Relaxed surfaces of KBrO4 (I41/a)

Miller indices refer to the conventional cell with roughly a = 5.6 Å, c = 12.7 Å. A slab's termination, or an adsorbate's site, needn't be the most stable one. Unless it was free, the lattice is the bulk crystal's, which may come from another functional.

A (123) slab (10 Br, 10 K and 40 O atoms), relaxed in r2SCAN with the first 22 atoms held:
60
Lattice="7.5403 0 0 -2.0126 12.1534 0 0 0 26.1289" pbc="T T F"
O 1.205 4.804 11.305
Br 6.406 2.31 11.4
O 5.373 1.092 11.678
O 0.481 7.962 11.65
K 2.636 0.437 11.934
O 3.177 3.225 12.056
O 3.853 7.928 12.347
K 4.394 10.717 12.469
O 1.657 10.062 12.725
O 6.549 3.191 12.753
Br 0.624 8.844 13.003
O 5.825 6.35 13.098
O -0.808 9.465 13.443
Br 4.394 6.971 13.538
O 0.481 0.47 13.789
O 3.361 5.753 13.816
K 0.624 5.098 14.072
O 1.164 7.887 14.195
O 3.853 0.436 14.485
K 4.394 3.225 14.607
O 1.657 2.57 14.863
O 4.536 7.853 14.891
O 1.041 5.397 7.348
O -1.636 10.491 7.938
O 1.013 6.018 8.407
K 0.86 1.056 8.475
O 5.781 0.628 8.574
Br 2.66 11.576 8.717
O 0.39 9.044 8.822
O 3.269 0.14 9.238
Br -1.087 9.607 9.174
O 5.468 8.33 9.422
O 2.437 3.291 9.501
K 2.678 7.986 9.875
O 3.158 10.619 9.985
O 5.915 3.259 10.193
K 6.389 5.935 10.408
O -1.055 10.522 10.518
O 3.654 5.39 10.567
Br 2.627 4.159 10.842
O 0.314 1.671 11.032
Br 0.581 1.393 15.114
O 3.729 10.909 15.282
O 6.678 2.07 15.437
Br 2.342 11.645 15.703
O 1.26 10.478 16.025
O 6.16 5.214 16.143
K -1.407 9.888 16.05
O 0.986 0.489 16.396
K 2.406 7.971 16.539
O 1.937 5.316 16.74
O 4.589 0.37 17.039
O -0.43 7.577 17.191
Br 6.447 6.1 17.515
O 3.692 3.522 17.601
K 6.169 2.342 17.978
O 4.775 8.414 17.965
Br 2.367 4.408 18.061
O 4.578 7.17 18.223
O 1.104 3.367 18.301

A (101) slab (6 Br, 6 K and 24 O atoms), relaxed in r2SCAN:
36
Lattice="5.5092 0 0 -2.7546 7.0191 0 0 0 29.7766" pbc="T T F"
Br 1.201 1.146 7.348
O 2.193 2.453 7.607
O -0.567 6.316 8.098
O 0.059 1.025 8.541
O -1.181 6.006 9.209
K 4.097 3.304 9.338
K 1.395 6.372 10.35
O 2.596 1.637 10.86
O 0.872 3.625 10.886
O 3.485 4.804 11.594
Br 1.358 2.289 11.674
O 0.097 1.271 11.752
O -0.194 6.295 12.791
Br -1.409 5.248 13.023
O 1.845 2.629 13.18
O -0.847 3.948 13.816
O 2.916 5.924 13.903
K 4.118 1.211 14.215
K 1.391 4.179 15.562
O -0.162 6.485 15.874
O 0.847 1.442 15.96
O 3.664 2.761 16.596
Br 1.409 0.142 16.753
O 2.949 6.114 16.986
O -0.097 4.119 18.024
Br 4.151 3.101 18.102
O 2.024 0.586 18.183
O 4.638 1.765 18.891
O 2.913 3.753 18.916
K 1.36 6.037 19.426
K 1.412 2.086 20.438
O -1.574 6.403 20.567
O -0.059 4.365 21.235
O -2.188 6.093 21.679
O 3.316 2.937 22.169
Br -1.201 4.244 22.428

A (105) slab (10 Br, 10 K and 40 O atoms), relaxed in r2SCAN:
60
Lattice="5.5092 0 0 -2.7546 15.211 0 0 0 27.2067" pbc="T T F"
O 3.856 5.636 7.778
Br 1.505 14.14 8.121
O -2.416 13.632 8.415
O -0.317 2.46 8.65
O -0.879 6.167 8.612
K 1.424 4.589 8.781
O 0.883 9.41 8.977
O 2.672 1.737 9.088
O 0.431 13.382 9.185
K -1.29 11.294 9.342
Br 4.021 2.339 9.76
O 1.86 7.118 9.935
O 3.657 3.818 10.323
Br 1.398 8.633 10.301
K -1.302 14.944 10.767
O 2.687 9.417 10.903
O 4.521 1.36 10.957
O 2.726 12.54 11.271
O 0.844 4.42 11.421
O 0.192 8.549 11.384
K 4.116 6.218 11.554
O 0.263 11.55 11.594
Br 1.429 12.476 12.239
O 1.893 2.171 12.396
O 0.847 13.97 12.463
Br 1.384 3.667 12.752
O 2.613 4.525 13.368
O 2.593 7.65 13.395
K -1.38 10.067 13.352
O 1.887 11.8 13.64
O -1.887 14.617 13.566
O 0.161 3.557 13.812
O 0.141 6.681 13.838
K 4.134 1.139 13.855
Br 1.371 7.539 14.454
O -0.847 12.447 14.743
O 0.861 9.036 14.81
Br -1.429 13.941 14.968
O -0.263 14.867 15.613
K 4.148 4.989 15.652
O 2.562 2.657 15.823
O 1.91 6.786 15.785
O 2.783 13.878 15.936
O -1.767 9.846 16.249
O 0.068 1.789 16.304
K 1.302 11.473 16.44
Br 1.357 2.574 16.906
O -0.902 7.389 16.884
O 0.894 4.089 17.271
Br -1.267 8.868 17.446
K 1.29 15.123 17.865
O -0.431 13.035 18.022
O 0.083 9.469 18.119
O 1.872 1.797 18.229
K 1.331 6.618 18.426
O 3.634 5.039 18.595
O 3.071 8.746 18.557
O 2.416 12.786 18.792
Br -1.505 12.278 19.086
O 4.407 5.571 19.429
